Relaxed structures from a DFT study of Fe on Si's site at the perfect screw dislocation in Si (Fd-3m)

They can include metastable forms and reference structures, such as a clean host or a free molecule. Learned potentials proposed many of the starting structures, and made any amorphous part.

The defect in the dipole's cell (FeSi575, net moment 2 μB), relaxed in r2SCAN:
576
Lattice="20.3435 -18.8596 1.9249 19.8426 18.8596 -1.9245 0 0 15.3992" pbc="T T T"
Si 28.892 9.822 -0.968
Si 26.657 9.085 -0.75
Si 13.28 8.968 -0.682
Si 24.446 5.935 -0.552
Si 13.279 6.611 -0.62
Si 15.502 9.773 -0.551
Si 24.41 13.007 -0.582
Si 17.767 5.875 -0.459
Si 19.986 6.679 -0.453
Si 19.974 9.036 -0.496
Si 22.197 9.837 -0.543
Si 15.497 12.131 -0.518
Si 22.188 12.197 -0.49
Si 17.717 12.931 -0.447
Si 17.8 3.521 -0.316
Si 17.694 15.287 -0.317
Si 19.907 16.099 -0.297
Si 15.743 0.365 -0.018
Si 22.382 0.417 -0.002
Si 39.048 0.383 0.007
Si 19.842 18.452 -0.05
Si 13.576 -0.45 0.056
Si 5.592 0.439 0.08
Si 28.8 0.574 0.114
Si 24.651 -3.489 0.424
Si 13.506 -2.808 0.364
Si 5.484 2.784 0.359
Si 34.527 3.476 0.37
Si 32.31 2.655 0.477
Si 11.32 -3.699 0.644
Si 26.857 -2.641 0.565
Si 7.716 3.508 0.612
Si 11.307 -6.017 0.715
Si 7.708 5.883 0.711
Si 30.028 6.691 0.824
Si 29.126 -8.999 0.949
Si 29.111 -6.616 0.893
Si 30.028 9.044 0.908
Si 9.055 -6.681 1.036
Si 9.918 9.024 0.984
Si 27.777 6.039 1.14
Si 9.921 6.657 1.058
Si 31.343 -5.886 1.197
Si 27.775 3.731 1.191
Si 12.155 9.766 1.197
Si 25.546 9.848 1.228
Si 31.326 -3.511 1.288
Si 25.544 12.212 1.294
Si 6.761 -2.665 1.376
Si 12.207 2.68 1.356
Si 14.41 5.846 1.351
Si 16.634 6.645 1.44
Si 23.333 6.694 1.396
Si 16.624 9.002 1.39
Si 23.322 9.054 1.366
Si 18.846 9.803 1.429
Si 14.37 12.916 1.394
Si 4.542 -3.489 1.495
Si 33.56 -2.794 1.532
Si 25.602 2.831 1.48
Si 14.429 3.487 1.497
Si 21.111 5.898 1.478
Si 18.835 12.159 1.472
Si 21.054 12.962 1.459
Si 10.288 -0.548 1.606
Si 18.928 2.734 1.642
Si 21.141 3.542 1.616
Si 21.025 15.317 1.6
Si 33.428 -0.45 1.807
Si 2.19 0.413 1.904
Si 12.408 0.356 1.889
Si 19.008 0.384 1.918
Si 35.666 0.358 1.908
Si 25.743 0.512 1.902
Si 16.797 -0.429 1.963
Si 23.52 -0.35 1.995
Si 6.675 -0.34 2.027
Si 19.153 -16.124 2.174
Si 21.365 -15.308 2.199
Si 21.312 -3.522 2.234
Si 16.837 -2.782 2.195
Si 21.345 -12.952 2.333
Si 19.096 -6.692 2.346
Si 14.623 -3.584 2.295
Si 23.535 -2.705 2.304
Si 35.645 2.702 2.252
Si 4.358 3.572 2.285
Si 16.883 -12.216 2.367
Si 23.564 -12.147 2.413
Si 16.877 -9.856 2.422
Si 19.099 -9.051 2.385
Si 14.634 -5.938 2.421
Si 21.317 -5.882 2.365
Si 14.66 -13.02 2.45
Si 23.562 -9.788 2.45
Si 25.776 -6.619 2.539
Si 10.154 -2.773 2.512
Si 31.168 3.495 2.517
Si 12.419 -9.08 2.615
Si 25.782 -8.978 2.594
Si 12.419 -6.734 2.627
Si 28.714 0.618 2.561
Si 27.964 -3.345 2.681
Si 8.813 2.867 2.659
Si 31.155 5.856 2.673
Si 27.977 -5.773 2.759
Si 8.71 0.561 2.933
Si 28.893 9.829 2.89
Si 7.933 -5.867 3.03
Si 28.924 2.88 3.018
Si 11.057 5.852 3.05
Si 32.495 -6.741 3.115
Si 26.667 6.711 3.136
Si 26.663 9.07 3.132
Si 7.945 -3.498 3.151
Si 30.216 -2.754 3.236
Si 11.061 3.485 3.187
Si 13.282 6.636 3.234
Si 13.273 8.999 3.17
Si 24.452 5.906 3.317
Si 15.5 9.782 3.299
Si 22.194 9.829 3.305
Si 15.49 12.139 3.329
Si 24.407 12.996 3.258
Si 34.697 -3.587 3.444
Si 24.483 3.542 3.431
Si 17.76 5.867 3.388
Si 19.981 6.672 3.393
Si 19.971 9.028 3.351
Si 22.186 12.188 3.357
Si 17.711 12.939 3.403
Si 36.912 -2.786 3.546
Si 3.391 -2.721 3.478
Si 15.57 2.698 3.478
Si 17.787 3.51 3.527
Si 17.686 15.296 3.534
Si 22.263 2.756 3.56
Si 19.899 16.104 3.558
Fe 26.962 -0.465 3.711
Si 3.238 -0.38 3.817
Si 36.855 -0.432 3.774
Si 15.616 0.356 3.836
Si 22.334 0.406 3.845
Si 32.375 0.364 3.831
Si 39.067 0.38 3.828
Si 19.824 18.455 3.821
Si 13.387 -0.457 3.936
Si 20.133 -0.406 3.864
Si 5.404 0.435 3.898
Si 22.491 -16.096 4.098
Si 18.022 -15.35 4.131
Si 17.956 -3.569 4.135
Si 20.168 -2.757 4.12
Si 30.2 -0.528 4.105
Si 13.491 -2.802 4.212
Si 5.471 2.793 4.211
Si 34.504 3.482 4.236
Si 18 -12.993 4.272
Si 24.684 -12.933 4.34
Si 20.221 -12.186 4.267
Si 20.213 -9.829 4.313
Si 15.755 -6.724 4.334
Si 22.425 -6.671 4.318
Si 17.974 -5.924 4.264
Si 24.63 -3.522 4.301
Si 13.541 -12.237 4.421
Si 15.757 -9.081 4.363
Si 22.435 -9.028 4.361
Si 24.646 -5.877 4.43
Si 32.275 2.687 4.371
Si 26.908 -12.151 4.514
Si 13.539 -9.885 4.494
Si 26.906 -9.795 4.532
Si 11.258 -3.525 4.459
Si 7.657 3.684 4.498
Si 11.265 -5.899 4.553
Si 26.805 -2.651 4.606
Si 7.668 6.003 4.576
Si 29.127 -6.666 4.713
Si 30.014 6.638 4.668
Si 29.131 -9.031 4.775
Si 9.923 9.031 4.832
Si 30.015 9.005 4.752
Si 9.049 -6.668 4.896
Si 9.919 6.671 4.901
Si 31.384 -6.013 5.025
Si 27.801 5.848 5.002
Si 31.394 -3.694 5.091
Si 27.817 3.459 5.079
Si 12.154 9.778 5.073
Si 25.531 9.868 5.075
Si 25.529 12.222 5.147
Si 6.771 -2.698 5.196
Si 12.215 2.65 5.232
Si 14.409 5.833 5.197
Si 23.324 6.69 5.24
Si 16.624 8.999 5.237
Si 23.316 9.052 5.214
Si 4.549 -3.506 5.333
Si 25.629 2.611 5.293
Si 14.436 3.47 5.349
Si 21.102 5.898 5.326
Si 16.632 6.64 5.289
Si 18.847 9.802 5.275
Si 18.839 12.16 5.316
Si 14.374 12.916 5.25
Si 21.06 12.966 5.305
Si 33.578 -2.809 5.372
Si 21.035 15.324 5.444
Si 8.691 0.531 5.455
Si 18.916 2.732 5.485
Si 21.129 3.542 5.457
Si 25.734 0.187 5.607
Si 6.57 -0.374 5.732
Si 33.596 -0.447 5.651
Si 18.987 0.38 5.734
Si 35.78 0.359 5.742
Si 16.792 -0.435 5.763
Si 23.457 -0.42 5.791
Si 2.189 0.411 5.801
Si 12.305 0.325 5.881
Si 19.158 -16.13 6.017
Si 21.37 -15.32 6.044
Si 16.826 -2.786 6.034
Si 14.614 -3.594 6.139
Si 21.264 -3.554 6.087
Si 35.662 2.699 6.091
Si 4.354 3.569 6.141
Si 21.347 -12.965 6.181
Si 16.874 -12.219 6.221
Si 19.09 -9.061 6.238
Si 19.08 -6.706 6.201
Si 21.297 -5.906 6.219
Si 23.473 -2.756 6.156
Si 14.651 -13.02 6.313
Si 23.566 -12.164 6.263
Si 16.87 -9.862 6.275
Si 23.557 -9.81 6.3
Si 14.628 -5.95 6.262
Si 12.403 -9.094 6.438
Si 25.784 -9.034 6.44
Si 12.405 -6.735 6.429
Si 25.775 -6.677 6.389
Si 8.822 2.754 6.365
Si 31.111 3.479 6.418
Si 28.006 -3.574 6.503
Si 10.163 -2.882 6.505
Si 31.129 5.848 6.539
Si 28.005 -5.922 6.603
Si 30.315 -0.583 6.656
Si 28.887 9.806 6.731
Si 10.27 -0.577 6.784
Si 7.916 -5.864 6.888
Si 30.247 -2.892 6.941
Si 11.041 5.848 6.894
Si 26.657 6.7 6.927
Si 26.655 9.055 6.947
Si 32.495 -6.727 7.008
Si 7.914 -3.498 7.03
Si 28.905 2.739 7.048
Si 11.031 3.479 7.01
Si 13.281 8.966 7.015
Si 24.458 5.857 7.124
Si 13.279 6.61 7.078
Si 15.501 9.773 7.148
Si 24.409 13.007 7.117
Si 24.488 3.473 7.226
Si 17.764 5.874 7.239
Si 19.984 6.677 7.243
Si 19.972 9.035 7.202
Si 22.196 9.836 7.153
Si 15.497 12.131 7.178
Si 22.186 12.196 7.209
Si 34.699 -3.589 7.296
Si 3.41 -2.722 7.319
Si 15.584 2.706 7.337
Si 17.717 12.932 7.251
Si 36.91 -2.785 7.404
Si 22.253 2.739 7.39
Si 17.796 3.519 7.379
Si 17.695 15.288 7.379
Si 19.907 16.101 7.402
Si 32.365 0.319 7.545
Si 19.839 18.454 7.642
Si 3.367 -0.379 7.675
Si 20.081 -0.415 7.698
Si 26.645 -0.426 7.734
Si 36.848 -0.434 7.656
Si 15.741 0.364 7.675
Si 22.288 0.39 7.656
Si 39.044 0.383 7.693
Si 13.574 -0.45 7.753
Si 5.593 0.438 7.78
Si 22.485 -16.096 7.958
Si 18.032 -15.345 7.975
Si 17.933 -3.57 7.985
Si 20.142 -2.763 7.971
Si 28.751 0.522 7.985
Si 18.006 -12.991 8.119
Si 20.224 -12.186 8.113
Si 17.958 -5.927 8.115
Si 24.636 -3.526 8.132
Si 13.503 -2.811 8.063
Si 5.485 2.783 8.059
Si 34.518 3.467 8.075
Si 24.686 -12.936 8.2
Si 20.215 -9.831 8.161
Si 15.746 -9.086 8.214
Si 22.436 -9.03 8.209
Si 15.739 -6.728 8.187
Si 22.427 -6.676 8.166
Si 32.298 2.645 8.19
Si 13.518 -12.234 8.277
Si 13.518 -9.869 8.343
Si 24.65 -5.881 8.27
Si 11.318 -3.703 8.343
Si 26.863 -2.73 8.313
Si 7.717 3.505 8.313
Si 26.902 -12.139 8.415
Si 26.905 -9.79 8.414
Si 11.304 -6.023 8.415
Si 7.709 5.879 8.413
Si 30.011 6.669 8.53
Si 29.144 -9.055 8.643
Si 29.146 -6.698 8.582
Si 30.018 9.028 8.609
Si 9.052 -6.692 8.735
Si 9.925 9.008 8.694
Si 27.761 5.996 8.847
Si 9.925 6.646 8.764
Si 31.358 -5.909 8.892
Si 27.747 3.675 8.913
Si 12.16 9.758 8.899
Si 25.546 9.841 8.918
Si 31.353 -3.534 8.979
Si 23.325 9.037 9.048
Si 25.543 12.208 8.988
Si 6.761 -2.665 9.076
Si 12.207 2.683 9.058
Si 14.41 5.846 9.051
Si 16.634 6.644 9.14
Si 23.338 6.669 9.065
Si 16.623 9.002 9.09
Si 18.845 9.803 9.128
Si 14.377 12.911 9.095
Si 4.541 -3.489 9.195
Si 33.581 -2.804 9.226
Si 25.569 2.767 9.201
Si 14.43 3.487 9.198
Si 21.11 5.891 9.17
Si 18.833 12.16 9.172
Si 21.052 12.964 9.157
Si 10.292 -0.548 9.308
Si 18.923 2.73 9.336
Si 21.138 3.535 9.303
Si 21.023 15.319 9.299
Si 33.471 -0.457 9.485
Si 23.332 -0.396 9.643
Si 2.189 0.414 9.599
Si 12.412 0.357 9.591
Si 18.988 0.381 9.614
Si 25.495 0.414 9.553
Si 35.695 0.358 9.593
Si 16.782 -0.433 9.662
Si 6.674 -0.34 9.727
Si 19.152 -16.125 9.87
Si 21.363 -15.31 9.897
Si 21.272 -3.548 9.928
Si 16.827 -2.785 9.897
Si 35.654 2.702 9.948
Si 21.343 -12.956 10.032
Si 19.082 -6.705 10.047
Si 14.616 -3.589 9.996
Si 23.483 -2.736 9.985
Si 4.358 3.572 9.985
Si 16.876 -12.224 10.067
Si 23.562 -12.154 10.113
Si 16.869 -9.865 10.122
Si 19.091 -9.062 10.085
Si 14.627 -5.944 10.122
Si 21.299 -5.901 10.064
Si 14.653 -13.029 10.152
Si 23.56 -9.797 10.15
Si 25.786 -6.64 10.239
Si 10.155 -2.774 10.212
Si 31.154 3.484 10.232
Si 12.41 -9.091 10.316
Si 25.781 -8.993 10.294
Si 12.413 -6.743 10.328
Si 28.04 -3.517 10.333
Si 28.024 -5.881 10.438
Si 8.814 2.867 10.361
Si 31.151 5.849 10.378
Si 28.8 0.559 10.497
Si 8.71 0.56 10.634
Si 28.892 9.831 10.588
Si 7.932 -5.87 10.727
Si 32.506 -6.751 10.816
Si 7.945 -3.5 10.85
Si 28.908 2.868 10.751
Si 11.056 5.855 10.76
Si 26.659 6.722 10.827
Si 26.661 9.077 10.825
Si 30.254 -2.786 10.924
Si 11.062 3.486 10.893
Si 13.284 6.636 10.937
Si 13.273 8.999 10.876
Si 24.44 5.926 11.004
Si 19.972 9.026 11.048
Si 15.501 9.781 11.002
Si 22.197 9.822 10.992
Si 15.49 12.138 11.035
Si 22.187 12.184 11.049
Si 24.406 12.995 10.952
Si 34.708 -3.592 11.145
Si 24.454 3.573 11.118
Si 17.762 5.866 11.087
Si 19.985 6.668 11.089
Si 17.711 12.939 11.106
Si 36.92 -2.787 11.246
Si 3.389 -2.72 11.177
Si 15.574 2.698 11.18
Si 17.793 3.509 11.228
Si 17.685 15.296 11.239
Si 22.247 2.763 11.256
Si 19.898 16.104 11.26
Si 26.774 -0.349 11.411
Si 3.234 -0.379 11.516
Si 36.872 -0.433 11.469
Si 15.624 0.357 11.545
Si 22.284 0.414 11.547
Si 32.509 0.361 11.529
Si 39.078 0.382 11.525
Si 19.821 18.455 11.526
Si 13.393 -0.456 11.641
Si 20.1 -0.405 11.57
Si 5.402 0.435 11.598
Si 22.491 -16.096 11.797
Si 18.029 -15.347 11.829
Si 17.951 -3.57 11.837
Si 20.161 -2.756 11.822
Si 30.397 -0.556 11.793
Si 13.493 -2.801 11.915
Si 5.47 2.794 11.911
Si 34.523 3.49 11.934
Si 18.004 -12.99 11.971
Si 24.685 -12.934 12.04
Si 20.224 -12.182 11.967
Si 20.217 -9.824 12.012
Si 15.753 -6.726 12.034
Si 22.435 -6.661 12.013
Si 17.97 -5.925 11.965
Si 24.637 -3.491 11.969
Si 13.538 -12.241 12.123
Si 15.755 -9.083 12.063
Si 22.44 -9.02 12.06
Si 24.658 -5.854 12.116
Si 26.855 -2.666 12.097
Si 32.304 2.686 12.062
Si 26.908 -12.153 12.216
Si 13.537 -9.888 12.194
Si 26.907 -9.798 12.235
Si 11.26 -3.524 12.16
Si 7.657 3.684 12.199
Si 11.265 -5.898 12.252
Si 7.668 6.004 12.279
Si 29.143 -6.688 12.426
Si 30.022 6.662 12.367
Si 29.136 -9.045 12.486
Si 30.021 9.023 12.451
Si 9.049 -6.666 12.594
Si 9.916 6.68 12.612
Si 9.917 9.045 12.551
Si 31.397 -6.024 12.727
Si 27.802 5.905 12.702
Si 31.41 -3.705 12.798
Si 27.806 3.538 12.775
Si 12.153 9.781 12.779
Si 25.53 9.876 12.771
Si 25.529 12.228 12.843
Si 6.77 -2.698 12.894
Si 12.218 2.65 12.934
Si 14.411 5.833 12.899
Si 23.318 6.709 12.936
Si 16.626 8.999 12.938
Si 23.313 9.065 12.909
Si 4.548 -3.506 13.03
Si 25.583 2.795 13.04
Si 21.104 5.902 13.028
Si 16.636 6.639 12.99
Si 18.851 9.801 12.975
Si 18.84 12.159 13.017
Si 14.371 12.917 12.958
Si 21.063 12.962 13.003
Si 33.593 -2.811 13.075
Si 14.439 3.47 13.051
Si 21.036 15.321 13.144
Si 8.69 0.53 13.155
Si 18.921 2.735 13.19
Si 21.132 3.546 13.165
Si 25.678 0.454 13.328
Si 33.668 -0.45 13.367
Si 6.569 -0.374 13.43
Si 16.806 -0.43 13.479
Si 23.467 -0.369 13.469
Si 2.188 0.412 13.503
Si 19.006 0.386 13.462
Si 35.831 0.362 13.454
Si 12.306 0.325 13.583
Si 19.163 -16.127 13.716
Si 21.375 -15.316 13.744
Si 16.834 -2.781 13.74
Si 14.621 -3.589 13.841
Si 21.294 -3.528 13.78
Si 23.508 -2.711 13.837
Si 35.677 2.703 13.79
Si 4.355 3.573 13.841
Si 21.351 -12.959 13.88
Si 16.884 -12.21 13.92
Si 19.099 -9.049 13.937
Si 19.093 -6.692 13.899
Si 21.312 -5.884 13.914
Si 14.663 -13.012 14.012
Si 23.57 -12.155 13.962
Si 16.878 -9.852 13.974
Si 23.563 -9.798 13.999
Si 14.633 -5.944 13.963
Si 12.409 -9.084 14.137
Si 25.789 -9.013 14.136
Si 12.41 -6.727 14.129
Si 25.783 -6.65 14.08
Si 28 -3.488 14.144
Si 8.822 2.753 14.065
Si 31.138 3.503 14.097
Si 10.164 -2.881 14.205
Si 31.145 5.869 14.232
Si 28.003 -5.855 14.274
Si 30.388 -0.578 14.284
Si 10.27 -0.576 14.483
Si 7.916 -5.86 14.586
Si 30.251 -2.875 14.631
Si 11.04 5.848 14.595
Si 26.656 6.741 14.631
Si 32.49 -6.723 14.719
Si 7.915 -3.496 14.729
Si 28.924 2.809 14.704
Si 11.03 3.479 14.71
Si 34.694 -3.587 15.007
Si 3.411 -2.724 15.019
Si 15.588 2.707 15.038
Si 24.467 3.586 14.963
Si 36.907 -2.784 15.111
Si 22.264 2.764 15.106
Si 32.397 0.328 15.233
Si 3.366 -0.379 15.375
Si 20.149 -0.395 15.424
Si 36.853 -0.434 15.38
Si 26.672 -0.329 15.354
Si 22.485 -16.093 15.659
Si 18.042 -15.338 15.675
Si 17.959 -3.556 15.686
Si 20.177 -2.747 15.675
Si 18.014 -12.983 15.818
Si 20.231 -12.177 15.812
Si 17.972 -5.913 15.814
Si 24.687 -12.93 15.9
Si 20.223 -9.821 15.86
Si 15.756 -9.074 15.913
Si 22.444 -9.015 15.907
Si 15.751 -6.717 15.886
Si 22.439 -6.657 15.862
Si 13.532 -12.218 15.974
Si 13.528 -9.855 16.041
Si 24.66 -5.851 15.961
Si 26.902 -12.127 16.113
Si 26.903 -9.774 16.112
